Relaxed point defects in Ga2MoO6 (P42/mnm)

Each is one defect in a periodic cell, named by the atoms that it adds and removes. Nearby atoms may have rearranged, and its site needn't be the most stable one. Unless it was free, the lattice is the bulk crystal's, which may come from another functional.

One interstitial K atom (Ga20KMo10O60, charge +1), loosely relaxed in r2SCAN:
91
Lattice="4.58 0 -8.8531 9.1599 4.58 0 4.58 -9.1599 0" pbc="T T T"
O 12.527 -5.977 -8.784
O 15.095 -3.131 -8.836
O 15.024 1.363 -8.849
O 10.338 1.444 -8.718
O 8.305 -8.308 -7.467
O 10.053 -0.943 -7.453
K 10.654 -7.116 -7.405
O 14.684 -5.396 -7.382
O 9.983 -4.963 -7.394
O 12.834 -3.709 -7.428
O 8.108 -3.591 -7.427
Ga 6.757 -2.291 -7.39
Ga 11.471 -2.284 -7.409
Ga 16.142 -2.247 -7.376
O 14.673 -0.905 -7.442
O 5.476 -0.837 -7.434
O 8.191 0.673 -7.391
O 12.831 0.784 -7.411
Ga 11.591 2.207 -7.39
Ga 8.915 2.342 -7.328
O 10.374 1.459 -5.972
Ga 13.77 -4.468 -5.858
Ga 8.953 -4.45 -5.862
O 15.129 -3.117 -5.897
O 12.365 -1.459 -5.853
Ga 4.454 -0.108 -5.889
Ga 13.707 -0.079 -5.874
O 12.311 3.086 -5.861
O 12.473 -6.073 -5.843
O 7.799 -6.004 -5.849
O 5.884 -3.2 -5.828
O 10.478 -3.086 -5.844
O 7.728 -1.436 -5.783
Ga 9.165 -0.109 -5.835
O 5.841 1.156 -5.336
O 10.137 -5.469 -4.525
O 12.724 0.889 -4.456
O 8.108 -8.316 -4.429
Mo 6.795 -6.903 -4.379
O 5.523 -5.467 -4.408
O 12.733 -3.728 -4.434
Mo 6.757 -2.316 -4.433
Mo 11.383 -2.336 -4.417
O 5.389 -1.021 -4.365
O 10.092 -0.923 -4.39
O 8.231 0.888 -4.404
Mo 6.874 2.249 -4.429
Mo 11.428 2.292 -4.352
O 10.088 3.654 -4.441
O 8.158 -3.688 -4.343
O 5.826 -7.805 -3.167
Ga 9.219 -4.679 -3.053
O 10.481 1.336 -3.06
O 7.812 -6.032 -2.972
Ga 13.623 -4.691 -3.013
Ga 4.541 -4.58 -2.976
O 5.917 -3.192 -2.962
O 10.508 -3.174 -3.008
O 3.152 -1.412 -3.011
O 7.729 -1.409 -3.002
O 12.388 -1.421 -3.013
Ga 9.084 -0.042 -2.958
Ga 4.566 0.11 -3.008
O 12.274 -6.057 -2.928
O 5.925 1.43 -2.872
O 12.598 -3.831 -1.451
O 3.598 -3.665 -1.454
O 8.195 -3.695 -1.472
Ga 2.184 -2.403 -1.47
Ga 6.862 -2.239 -1.5
Ga 11.536 -2.21 -1.466
O 9.921 3.446 -1.52
Ga 7.032 -6.773 -1.386
O 5.543 -5.433 -1.395
O 10.074 -5.389 -1.391
O 5.501 -0.857 -1.449
O 10.093 -0.91 -1.436
O 8.193 0.809 -1.369
O 3.663 0.853 -1.404
Ga 6.778 2.241 -1.388
O 5.785 -8.021 -0.635
Mo 9.116 4.509 -0.166
Mo 9.164 -4.349 -0.117
O 5.916 -3.095 -0.078
O 3.152 -1.404 -0.058
Mo 4.53 -0.2 -0.057
O 3.327 -5.98 -0.001
Mo 4.626 -4.493 -0.038
O 7.837 -1.448 -0.02
Mo 9.173 -0.056 -0.008
O 7.782 3.112 -0.007

One interstitial K atom (Ga20KMo10O60, charge +1), loosely relaxed in HSE06:
91
Lattice="4.58 0 -8.8531 9.1599 4.58 0 4.58 -9.1599 0" pbc="T T T"
O 12.533 -5.962 -8.765
O 7.902 -5.948 -8.848
O 15.119 -3.151 -8.838
O 15.03 1.348 -8.85
O 10.36 1.426 -8.721
O 8.33 -8.303 -7.491
O 10.04 -0.965 -7.471
O 14.65 -0.918 -7.463
K 10.65 -7.099 -7.405
O 14.67 -5.393 -7.38
O 9.909 -4.96 -7.389
O 12.856 -3.705 -7.446
O 8.111 -3.531 -7.422
Ga 6.732 -2.284 -7.399
Ga 11.529 -2.262 -7.405
Ga 16.165 -2.217 -7.38
O 5.471 -0.843 -7.437
O 8.209 0.674 -7.386
O 12.864 0.789 -7.419
Ga 11.612 2.194 -7.393
Ga 8.913 2.345 -7.334
O 10.392 1.451 -5.974
O 7.772 -6.002 -5.85
Ga 13.776 -4.454 -5.867
Ga 8.852 -4.442 -5.878
O 15.148 -3.119 -5.896
O 12.354 -1.461 -5.854
Ga 4.433 -0.107 -5.906
Ga 13.674 -0.099 -5.88
O 12.301 3.088 -5.856
O 12.45 -6.094 -5.828
O 5.894 -3.214 -5.797
O 10.512 -3.102 -5.833
Ga 9.17 -0.082 -5.827
O 7.719 -1.421 -5.718
O 5.868 1.145 -5.333
O 10.135 -5.505 -4.518
O 12.724 0.903 -4.462
O 10.076 3.63 -4.454
O 8.114 -8.294 -4.44
Mo 6.749 -6.918 -4.373
O 5.518 -5.482 -4.411
O 12.736 -3.728 -4.442
Mo 11.338 -2.379 -4.418
Mo 6.724 -2.297 -4.442
O 10.088 -0.947 -4.398
O 8.244 0.904 -4.391
Mo 6.871 2.247 -4.44
O 8.173 -3.68 -4.327
O 5.381 -1.028 -4.345
Mo 11.429 2.29 -4.346
O 5.813 -7.828 -3.209
Ga 9.192 -4.724 -3.08
O 3.132 -1.413 -3.053
O 10.497 1.323 -3.067
O 7.771 -6.052 -2.962
Ga 13.593 -4.741 -3.042
Ga 4.524 -4.569 -2.991
O 5.936 -3.2 -2.96
O 10.53 -3.182 -3.019
O 7.714 -1.411 -2.991
O 12.392 -1.413 -3.022
Ga 9.068 -0.062 -2.97
Ga 4.566 0.175 -3.014
O 12.256 -6.062 -2.926
O 5.956 1.418 -2.873
Ga 2.159 -2.426 -1.466
Ga 6.871 -2.237 -1.507
Ga 11.594 -2.15 -1.47
O 9.916 3.448 -1.508
O 5.536 -5.429 -1.359
O 10.041 -5.396 -1.405
O 12.611 -3.822 -1.434
O 8.212 -3.678 -1.415
O 3.614 -3.645 -1.438
O 5.477 -0.874 -1.428
O 10.087 -0.924 -1.422
O 8.222 0.812 -1.352
O 3.692 0.853 -1.404
Ga 6.778 2.24 -1.382
Ga 7.096 -6.782 -1.345
O 5.792 -8.028 -0.633
Mo 13.695 -4.63 -0.186
Mo 4.664 -4.468 -0.054
Mo 9.206 -4.337 -0.122
O 5.938 -3.107 -0.064
O 3.148 -1.371 -0.076
O 7.823 -1.416 -0.028
Mo 4.548 -0.232 -0.045
Mo 9.181 -0.062 -0.02
O 7.776 3.134 -0.011

One interstitial K atom (Ga20KMo10O60, atomic moments summing to 1 μB), relaxed in HSE06:
91
Lattice="4.58 0 -8.8531 9.1599 4.58 0 4.58 -9.1599 0" pbc="T T T"
O 15.152 -3.142 -8.83
O 12.554 -5.985 -8.747
O 10.365 1.417 -8.716
O 8.344 -8.294 -7.502
O 10.076 -0.972 -7.463
O 14.65 -0.892 -7.452
K 10.668 -7.113 -7.419
O 9.905 -4.975 -7.378
O 12.816 -3.697 -7.382
O 8.111 -3.535 -7.431
Ga 6.749 -2.271 -7.398
Ga 11.575 -2.281 -7.407
Ga 16.161 -2.201 -7.385
O 5.47 -0.845 -7.443
O 8.229 0.662 -7.365
O 12.857 0.795 -7.424
Ga 11.62 2.202 -7.391
O 14.672 -5.413 -7.322
Ga 8.904 2.338 -7.3
O 10.407 1.446 -5.953
O 7.772 -6.008 -5.852
Ga 8.825 -4.447 -5.886
Ga 13.739 -4.419 -5.873
O 15.149 -3.116 -5.907
Ga 4.423 -0.101 -5.917
Ga 13.678 -0.079 -5.889
O 12.307 3.092 -5.854
O 12.425 -6.11 -5.807
O 5.885 -3.197 -5.8
O 10.48 -3.106 -5.821
O 12.349 -1.437 -5.83
Ga 9.124 -0.071 -5.809
O 7.704 -1.432 -5.737
O 5.834 1.162 -5.339
O 8.094 -8.304 -4.45
O 10.116 -5.494 -4.478
O 12.719 0.913 -4.462
O 10.065 3.627 -4.457
Mo 6.722 -6.93 -4.367
Mo 11.394 -6.881 -4.434
O 5.509 -5.483 -4.421
O 12.715 -3.728 -4.434
Mo 11.315 -2.366 -4.442
Mo 6.709 -2.289 -4.428
O 10.071 -0.932 -4.399
O 8.22 0.898 -4.39
Mo 11.404 2.286 -4.353
O 8.162 -3.673 -4.347
O 5.375 -1.019 -4.342
O 5.785 -7.849 -3.219
O 10.494 1.329 -3.062
O 7.739 -6.088 -2.982
Ga 9.12 -4.668 -3.021
Ga 13.575 -4.745 -3.048
Ga 4.505 -4.576 -2.996
O 5.925 -3.216 -2.979
O 10.565 -3.119 -3.003
O 3.128 -1.412 -3.049
O 7.708 -1.413 -2.999
O 12.4 -1.4 -3.003
Ga 9.038 -0.032 -2.973
Ga 4.538 0.173 -3.023
O 5.961 1.386 -2.877
O 7.689 3.08 -2.933
O 10.037 -5.409 -1.503
O 8.249 -3.74 -1.516
Ga 2.197 -2.402 -1.461
Ga 6.98 -2.346 -1.502
Ga 11.596 -2.148 -1.476
O 9.918 3.437 -1.501
O 12.627 -3.826 -1.446
O 3.631 -3.644 -1.438
O 5.526 -0.915 -1.406
O 10.087 -0.902 -1.431
O 3.72 0.837 -1.416
Ga 6.725 2.296 -1.392
Ga 7.145 -6.796 -1.33
O 5.55 -5.439 -1.343
O 8.207 0.828 -1.334
O 5.812 -8.033 -0.648
Mo 13.704 -4.627 -0.196
Mo 4.682 -4.473 -0.053
Mo 9.278 -4.372 -0.068
O 5.955 -3.12 -0.066
O 3.18 -1.363 -0.07
Mo 4.623 -0.256 -0.051
O 3.324 -5.942 0
O 7.855 -1.431 -0.033
Mo 9.192 -0.05 -0.04
O 10.465 1.356 -0.004
O 7.759 3.15 -0.012
